Relaxed point defects in AuCu3Al4O8 (R-3m)

Each is one defect in a periodic cell, named by the atoms that it adds and removes. Nearby atoms may have rearranged, and its site needn't be the most stable one. Unless it was free, the lattice is the bulk crystal's, which may come from another functional.

N in place of one O atom (Al48Au12Cu36NO95, charge -1), loosely relaxed in r2SCAN:
192
Lattice="11.4074 -3.293 5.7767 11.4074 3.293 -5.7767 2.8519 8.2326 11.5534" pbc="T T T"
N 11.407 3.294 -3.836
Al 5.699 1.646 -2.883
Al 8.556 1.647 -2.882
Al 14.259 1.648 -2.882
Al 17.115 1.646 -2.883
Al 11.408 1.676 -2.934
Al 10.006 4.102 -2.934
Al 12.809 4.103 -2.936
O 7.115 2.463 -1.898
O 9.948 2.45 -1.884
O 12.867 2.451 -1.884
O 15.699 2.463 -1.898
O 11.407 4.98 -1.885
Au -0.001 0.001 0.002
Au 5.699 -0.002 0.005
Cu 8.551 0.001 0.002
Au 11.407 0.007 -0.01
Cu 14.264 0.001 0.002
Au 17.116 -0.001 0.005
Cu 4.273 2.465 0.004
Cu 7.127 2.467 0.004
Cu 9.968 2.458 0.002
Cu 12.848 2.458 0.002
Cu 15.689 2.467 0.004
Cu 18.542 2.465 0.005
Au 8.564 4.936 -0.006
Au 14.253 4.937 -0.007
Cu 11.408 4.958 0.001
O 2.896 -0.011 1.909
O 8.554 -0.002 1.91
O 14.26 -0.002 1.91
O 19.918 -0.012 1.91
O 4.29 2.477 1.91
O 7.128 2.473 1.913
O 9.985 2.47 1.912
O 12.829 2.47 1.911
O 15.688 2.473 1.912
O 18.525 2.476 1.911
O 21.376 2.514 1.909
O 11.407 4.933 1.91
O 17.109 4.936 1.911
O 12.836 7.407 1.908
O 5.714 0 2
O 11.407 0 1.988
O 17.101 -0.001 2
O 8.558 4.938 1.994
O 14.258 4.937 1.992
Al 8.558 -1.647 2.889
Al 14.256 -1.646 2.888
Al 4.277 0.82 2.89
Al 7.131 0.823 2.892
Al 9.983 0.819 2.889
Al 12.831 0.819 2.888
Al 15.683 0.823 2.892
Al 18.538 0.819 2.891
Al 5.703 3.292 2.89
Al 8.557 3.291 2.889
Al 11.408 3.29 2.887
Al 14.258 3.291 2.887
Al 17.112 3.291 2.89
Al 19.966 3.293 2.89
Al 7.133 5.761 2.887
Al 9.984 5.761 2.888
Al 12.833 5.761 2.886
Al 15.682 5.762 2.886
Al 18.534 5.764 2.892
Al 11.411 8.234 2.892
Al 14.257 8.233 2.887
O 2.847 1.645 3.771
O 8.558 1.646 3.785
O 14.257 1.647 3.783
O 19.968 1.644 3.773
O 11.409 6.585 3.783
O 17.107 6.587 3.782
O 7.139 -0.825 3.873
O 9.978 -0.826 3.865
O 12.836 -0.826 3.864
O 15.675 -0.825 3.872
O 5.706 1.652 3.873
O 11.407 1.65 3.87
O 17.108 1.651 3.873
O 4.283 4.118 3.87
O 7.127 4.115 3.87
O 9.986 4.113 3.869
O 12.83 4.114 3.868
O 15.688 4.114 3.868
O 18.531 4.116 3.872
O 21.387 4.133 3.877
O 8.558 6.588 3.87
O 14.258 6.588 3.867
O 12.839 9.052 3.865
Cu 9.993 -0.835 5.78
Cu 12.822 -0.835 5.779
Cu 5.702 1.643 5.78
Au 8.557 1.646 5.78
Cu 11.407 1.64 5.781
Au 14.258 1.647 5.779
Cu 17.114 1.643 5.779
Cu 4.275 4.112 5.777
Cu 7.129 4.114 5.779
Cu 9.981 4.115 5.778
Cu 12.833 4.116 5.777
Cu 15.686 4.116 5.777
Cu 18.54 4.115 5.779
Cu 21.389 4.119 5.779
Cu 8.556 6.587 5.779
Au 11.407 6.586 5.778
Cu 14.259 6.594 5.777
Au 17.109 6.588 5.778
Cu 19.962 6.589 5.781
Cu 9.986 9.059 5.784
Cu 12.835 9.075 5.78
Cu 15.682 9.075 5.78
O 12.846 -0.779 7.685
O 17.114 1.643 7.687
O 11.406 1.656 7.689
O 4.273 4.115 7.683
O 7.128 4.12 7.687
O 9.972 4.121 7.687
O 12.836 4.121 7.684
O 15.685 4.119 7.684
O 18.545 4.117 7.688
O 21.388 4.118 7.688
O 8.548 6.581 7.687
O 14.26 6.576 7.682
O 19.969 6.579 7.689
O 12.8 9.025 7.685
O 15.719 9.025 7.685
O 9.972 9.051 7.692
O 18.546 9.051 7.692
O 8.549 1.656 7.776
O 14.264 1.656 7.773
O 5.7 6.586 7.769
O 11.399 6.58 7.773
O 17.12 6.579 7.773
O 22.816 6.584 7.77
Al 11.407 -0.001 8.669
Al 14.255 0.001 8.665
Al 9.979 2.472 8.668
Al 12.833 2.473 8.666
Al 15.686 2.472 8.665
Al 5.697 4.943 8.667
Al 8.55 4.941 8.668
Al 11.405 4.942 8.666
Al 14.26 4.945 8.661
Al 17.114 4.941 8.665
Al 19.968 4.939 8.668
Al 7.121 7.411 8.669
Al 9.976 7.409 8.67
Al 12.83 7.415 8.664
Al 15.689 7.415 8.664
Al 18.542 7.409 8.67
Al 21.396 7.41 8.67
O 14.26 8.239 9.546
O 8.55 3.303 9.649
O 11.406 3.301 9.56
O 14.262 3.306 9.643
O 17.114 3.294 9.557
O 4.27 5.759 9.641
O 7.128 5.76 9.648
O 9.971 5.758 9.648
O 12.836 5.762 9.643
O 15.684 5.761 9.643
O 18.546 5.755 9.648
O 21.388 5.758 9.649
O 5.699 8.238 9.642
O 8.546 8.229 9.563
O 19.972 8.229 9.564
O 22.817 8.238 9.643
O 12.834 0.841 9.652
O 11.393 8.224 9.653
O 17.125 8.224 9.653
Cu 14.257 3.292 11.547
Cu 12.829 5.771 11.547
Cu 15.687 5.771 11.547
Cu 12.832 0.824 11.554
Au 11.407 3.296 11.554
Au 17.11 3.293 11.553
Cu 7.125 5.766 11.56
Cu 9.977 5.766 11.557
Cu 18.541 5.765 11.556
Cu 5.688 8.228 11.557
Cu 22.829 8.227 11.558
O 14.258 3.277 13.447
O 12.82 5.769 13.447
O 15.697 5.77 13.447
O 9.986 5.764 13.464
O 18.532 5.765 13.463
Al 12.839 4.12 14.439
Al 15.677 4.12 14.438
Al 14.258 6.582 14.435
O 14.258 4.941 15.29

N in place of one O atom (Al48Au12Cu36NO95, charge +1), loosely relaxed in r2SCAN:
192
Lattice="11.4074 -3.293 5.7767 11.4074 3.293 -5.7767 2.8519 8.2326 11.5534" pbc="T T T"
N 11.406 3.296 -3.838
Al 5.699 1.647 -2.883
Al 8.555 1.647 -2.88
Al 14.26 1.647 -2.88
Al 17.115 1.647 -2.883
Al 11.407 1.674 -2.929
Al 12.812 4.105 -2.929
O 7.118 2.464 -1.898
O 9.953 2.456 -1.884
O 12.863 2.454 -1.884
O 15.696 2.465 -1.898
O 11.406 4.972 -1.884
Au -0.001 0.003 0.004
Cu 2.832 -0.001 0.005
Au 5.701 -0.002 0.005
Cu 8.557 -0.001 0.002
Au 11.408 0.009 -0.009
Cu 14.258 0.003 0.003
Au 17.113 0.001 0.005
Cu 7.132 2.468 0.004
Cu 9.965 2.456 0.001
Cu 12.844 2.463 0.002
Cu 15.684 2.471 0.003
Cu 18.539 2.47 0.005
Au 8.562 4.934 -0.006
Au 14.253 4.938 -0.008
Cu 11.407 4.968 0
O 2.891 -0.01 1.903
O 8.556 -0.003 1.908
O 14.257 -0.002 1.908
O 19.921 -0.009 1.904
O 4.288 2.475 1.904
O 7.128 2.473 1.909
O 9.985 2.471 1.907
O 12.827 2.472 1.908
O 15.686 2.474 1.909
O 18.524 2.475 1.906
O 21.375 2.509 1.904
O 11.406 4.936 1.905
O 17.108 4.937 1.907
O 12.836 7.412 1.906
O 5.713 0 1.999
O 11.406 0.002 1.986
O 17.1 0 2
O 8.558 4.938 1.99
O 14.257 4.941 1.989
Al 21.408 0.812 2.845
Al 8.558 -1.645 2.888
Al 14.255 -1.644 2.888
Al 4.278 0.822 2.891
Al 7.132 0.824 2.891
Al 9.983 0.821 2.889
Al 12.83 0.822 2.889
Al 15.681 0.826 2.892
Al 18.535 0.821 2.891
Al 5.704 3.293 2.89
Al 8.557 3.292 2.89
Al 11.407 3.292 2.888
Al 14.257 3.294 2.888
Al 17.11 3.294 2.89
Al 19.962 3.294 2.892
Al 7.133 5.762 2.887
Al 9.983 5.763 2.889
Al 12.832 5.763 2.887
Al 15.682 5.764 2.886
Al 18.533 5.766 2.892
Al 11.41 8.234 2.892
Al 14.258 8.234 2.886
O 2.845 1.643 3.773
O 8.558 1.645 3.786
O 14.255 1.647 3.785
O 19.968 1.642 3.775
O 11.409 6.587 3.784
O 17.106 6.59 3.785
O 7.141 -0.825 3.878
O 9.981 -0.828 3.872
O 12.833 -0.827 3.872
O 15.673 -0.824 3.878
O 11.407 1.649 3.874
O 5.705 1.651 3.875
O 17.108 1.652 3.877
O 4.283 4.116 3.872
O 7.127 4.115 3.871
O 9.986 4.114 3.871
O 12.829 4.116 3.87
O 15.687 4.117 3.871
O 18.53 4.116 3.875
O 21.388 4.128 3.878
O 8.558 6.588 3.874
O 14.258 6.592 3.872
O 12.84 9.056 3.872
Cu 9.996 -0.833 5.781
Cu 12.815 -0.838 5.78
Cu 15.682 -0.821 5.781
Cu 5.701 1.647 5.779
Au 8.554 1.645 5.78
Cu 11.406 1.649 5.781
Au 14.258 1.645 5.778
Cu 17.115 1.645 5.779
Cu 4.277 4.116 5.777
Cu 7.127 4.118 5.779
Cu 9.976 4.114 5.778
Cu 12.831 4.116 5.776
Cu 15.688 4.119 5.776
Cu 18.542 4.114 5.779
Cu 21.388 4.119 5.779
Au 5.704 6.587 5.777
Cu 8.553 6.586 5.78
Au 11.405 6.588 5.778
Cu 14.259 6.587 5.776
Au 17.112 6.591 5.778
Cu 19.964 6.588 5.781
Cu 9.984 9.055 5.785
Cu 12.842 9.08 5.781
Cu 15.677 9.077 5.781
O 12.843 -0.783 7.68
O 17.114 1.643 7.682
O 11.405 1.652 7.685
O 4.272 4.119 7.683
O 7.128 4.122 7.687
O 9.972 4.12 7.685
O 12.836 4.12 7.681
O 15.684 4.119 7.681
O 18.544 4.117 7.684
O 21.387 4.12 7.686
O 8.548 6.582 7.686
O 14.259 6.579 7.676
O 19.968 6.581 7.686
O 12.803 9.03 7.679
O 15.714 9.03 7.68
O 9.975 9.054 7.688
O 18.542 9.054 7.687
O 8.548 1.654 7.774
O 14.263 1.653 7.772
O 5.7 6.589 7.77
O 11.399 6.582 7.772
O 17.119 6.582 7.772
O 22.816 6.586 7.771
Al 11.406 0 8.67
Al 14.258 0.001 8.666
Al 9.978 2.473 8.668
Al 12.833 2.473 8.665
Al 15.686 2.472 8.664
Al 5.699 4.944 8.667
Al 8.551 4.941 8.669
Al 11.405 4.941 8.665
Al 14.26 4.944 8.661
Al 17.113 4.941 8.665
Al 19.966 4.939 8.669
Al 7.123 7.412 8.67
Al 9.977 7.409 8.671
Al 12.831 7.413 8.664
Al 15.688 7.413 8.664
Al 18.541 7.409 8.671
Al 21.394 7.41 8.67
O 14.26 8.242 9.548
O 11.406 3.298 9.562
O 14.262 3.304 9.646
O 17.114 3.294 9.56
O 4.269 5.765 9.649
O 12.837 5.763 9.646
O 15.683 5.762 9.645
O 8.547 8.231 9.566
O 19.971 8.231 9.566
O 12.832 0.835 9.653
O 8.55 3.302 9.654
O 7.128 5.764 9.655
O 9.972 5.759 9.652
O 18.545 5.757 9.651
O 21.389 5.761 9.655
O 5.696 8.24 9.652
O 11.397 8.229 9.654
O 17.123 8.228 9.654
O 22.821 8.239 9.652
Cu 14.26 3.289 11.547
Cu 12.832 5.769 11.547
Cu 15.687 5.771 11.547
Cu 12.832 0.828 11.554
Au 11.407 3.296 11.555
Cu 7.128 5.764 11.561
Cu 9.982 5.763 11.558
Cu 18.535 5.764 11.557
Cu 22.831 8.226 11.559
O 14.258 3.281 13.446
O 12.821 5.771 13.447
O 15.696 5.771 13.447
O 9.987 5.765 13.463
O 18.53 5.766 13.464
Al 12.839 4.121 14.435
Al 15.678 4.122 14.434
Al 14.259 6.583 14.432
O 14.259 4.942 15.296

N in place of one O atom (Al48Au12Cu36NO95, atomic moments summing to 1.1 μB), loosely relaxed in r2SCAN:
192
Lattice="11.4074 -3.293 5.7767 11.4074 3.293 -5.7767 2.8519 8.2326 11.5534" pbc="T T T"
Au 11.408 3.294 -5.773
N 11.407 3.294 -3.839
Al 5.699 1.646 -2.883
Al 8.555 1.646 -2.88
Al 14.259 1.647 -2.88
Al 17.114 1.646 -2.883
Al 11.407 1.673 -2.929
Al 10.003 4.103 -2.93
Al 12.811 4.104 -2.93
O 7.117 2.463 -1.9
O 9.951 2.453 -1.887
O 12.864 2.453 -1.888
O 15.696 2.464 -1.9
O 11.407 4.973 -1.888
Cu 2.834 -0.003 0.005
Au 5.701 -0.002 0.005
Cu 8.557 0 0.003
Au 11.407 0.007 -0.01
Cu 14.257 0.001 0.002
Au 17.113 -0.001 0.005
Cu 4.278 2.471 0.004
Cu 7.133 2.469 0.004
Cu 9.968 2.457 0.002
Cu 12.845 2.461 0.002
Cu 15.682 2.47 0.003
Cu 18.537 2.47 0.005
Au 8.562 4.936 -0.007
Au 14.253 4.938 -0.008
Cu 11.408 4.964 0.001
O 2.893 -0.011 1.904
O 8.555 -0.003 1.911
O 14.258 -0.002 1.911
O 19.921 -0.011 1.905
O 4.29 2.475 1.906
O 7.128 2.473 1.911
O 9.986 2.47 1.911
O 12.828 2.471 1.911
O 15.687 2.474 1.911
O 18.525 2.475 1.907
O 21.375 2.51 1.904
O 11.406 4.936 1.909
O 17.108 4.937 1.909
O 12.835 7.411 1.909
O 5.714 -0.001 1.999
O 11.407 0 1.989
O 17.1 -0.001 2
O 8.558 4.939 1.992
O 14.257 4.94 1.992
Al 8.558 -1.645 2.888
Al 14.256 -1.644 2.887
Al 4.278 0.821 2.891
Al 7.132 0.824 2.891
Al 9.983 0.821 2.888
Al 12.831 0.822 2.888
Al 15.681 0.825 2.891
Al 18.536 0.82 2.891
Al 2.85 3.294 2.89
Al 5.705 3.293 2.89
Al 8.557 3.292 2.889
Al 11.407 3.292 2.888
Al 14.257 3.293 2.888
Al 17.11 3.293 2.89
Al 19.964 3.293 2.891
Al 7.133 5.762 2.888
Al 9.983 5.762 2.889
Al 12.832 5.763 2.887
Al 15.682 5.763 2.887
Al 18.533 5.765 2.892
Al 11.41 8.234 2.891
Al 14.257 8.234 2.886
O 2.846 1.643 3.771
O 8.558 1.645 3.786
O 14.256 1.647 3.785
O 19.968 1.642 3.772
O 11.408 6.587 3.785
O 17.106 6.59 3.784
O 7.14 -0.826 3.877
O 9.98 -0.828 3.871
O 12.834 -0.827 3.87
O 15.673 -0.825 3.876
O 11.407 1.649 3.873
O 5.705 1.651 3.874
O 17.108 1.651 3.874
O 4.283 4.116 3.87
O 7.128 4.115 3.871
O 9.986 4.114 3.871
O 12.829 4.115 3.87
O 15.687 4.116 3.87
O 18.53 4.116 3.873
O 21.388 4.128 3.875
O 8.557 6.589 3.873
O 14.258 6.592 3.871
O 12.84 9.057 3.872
Cu 9.995 -0.834 5.781
Cu 12.818 -0.835 5.78
Cu 5.698 1.646 5.779
Au 8.555 1.644 5.78
Cu 11.407 1.648 5.781
Au 14.259 1.645 5.778
Cu 17.117 1.646 5.779
Cu 4.275 4.115 5.777
Cu 7.127 4.118 5.779
Cu 9.978 4.115 5.778
Cu 12.832 4.116 5.777
Cu 15.688 4.118 5.777
Cu 18.542 4.114 5.779
Cu 21.389 4.119 5.779
Cu 8.552 6.586 5.78
Au 11.406 6.586 5.779
Cu 14.26 6.588 5.777
Au 17.112 6.589 5.778
Cu 19.965 6.587 5.782
Cu 9.982 9.055 5.785
Cu 12.839 9.077 5.781
Cu 15.679 9.075 5.781
O 12.845 -0.782 7.68
O 17.115 1.643 7.684
O 11.406 1.653 7.686
O 4.272 4.119 7.686
O 7.128 4.122 7.688
O 9.973 4.12 7.686
O 12.836 4.12 7.682
O 15.685 4.119 7.682
O 18.545 4.118 7.686
O 21.387 4.121 7.689
O 8.548 6.582 7.688
O 14.26 6.578 7.678
O 19.968 6.581 7.689
O 12.802 9.028 7.68
O 15.716 9.028 7.68
O 9.974 9.053 7.689
O 18.544 9.053 7.688
O 8.548 1.654 7.774
O 14.264 1.653 7.771
O 5.7 6.588 7.772
O 11.399 6.581 7.773
O 17.12 6.581 7.772
O 22.816 6.587 7.772
Al 11.407 -0.001 8.67
Al 9.979 2.472 8.669
Al 12.834 2.472 8.665
Al 15.687 2.471 8.665
Al 5.698 4.943 8.667
Al 8.551 4.94 8.669
Al 11.405 4.941 8.666
Al 14.26 4.943 8.661
Al 17.114 4.94 8.665
Al 19.966 4.939 8.669
Al 7.123 7.412 8.669
Al 9.977 7.408 8.671
Al 12.831 7.413 8.665
Al 15.688 7.412 8.665
Al 18.541 7.408 8.671
Al 21.394 7.41 8.67
O 14.26 8.241 9.545
O 11.407 3.298 9.561
O 14.262 3.304 9.644
O 17.114 3.293 9.558
O 4.269 5.764 9.648
O 12.837 5.762 9.643
O 15.683 5.761 9.643
O 18.545 5.757 9.65
O 8.547 8.23 9.565
O 19.971 8.231 9.565
O 12.833 0.836 9.651
O 8.55 3.302 9.652
O 7.127 5.763 9.654
O 9.972 5.758 9.65
O 21.389 5.761 9.654
O 5.696 8.24 9.65
O 11.396 8.227 9.652
O 17.123 8.227 9.652
O 22.82 8.239 9.651
Cu 14.259 3.291 11.547
Cu 12.832 5.77 11.547
Cu 15.686 5.771 11.547
Cu 12.832 0.827 11.554
Au 11.407 3.296 11.555
Au 17.11 3.294 11.554
Cu 7.13 5.763 11.561
Cu 9.983 5.763 11.558
Cu 18.534 5.764 11.557
Cu 22.831 8.226 11.559
O 14.258 3.28 13.449
O 12.821 5.77 13.45
O 15.697 5.771 13.449
O 9.987 5.765 13.465
O 18.531 5.766 13.465
Al 12.839 4.121 14.435
Al 15.677 4.122 14.435
Al 14.259 6.582 14.431
O 14.258 4.942 15.296
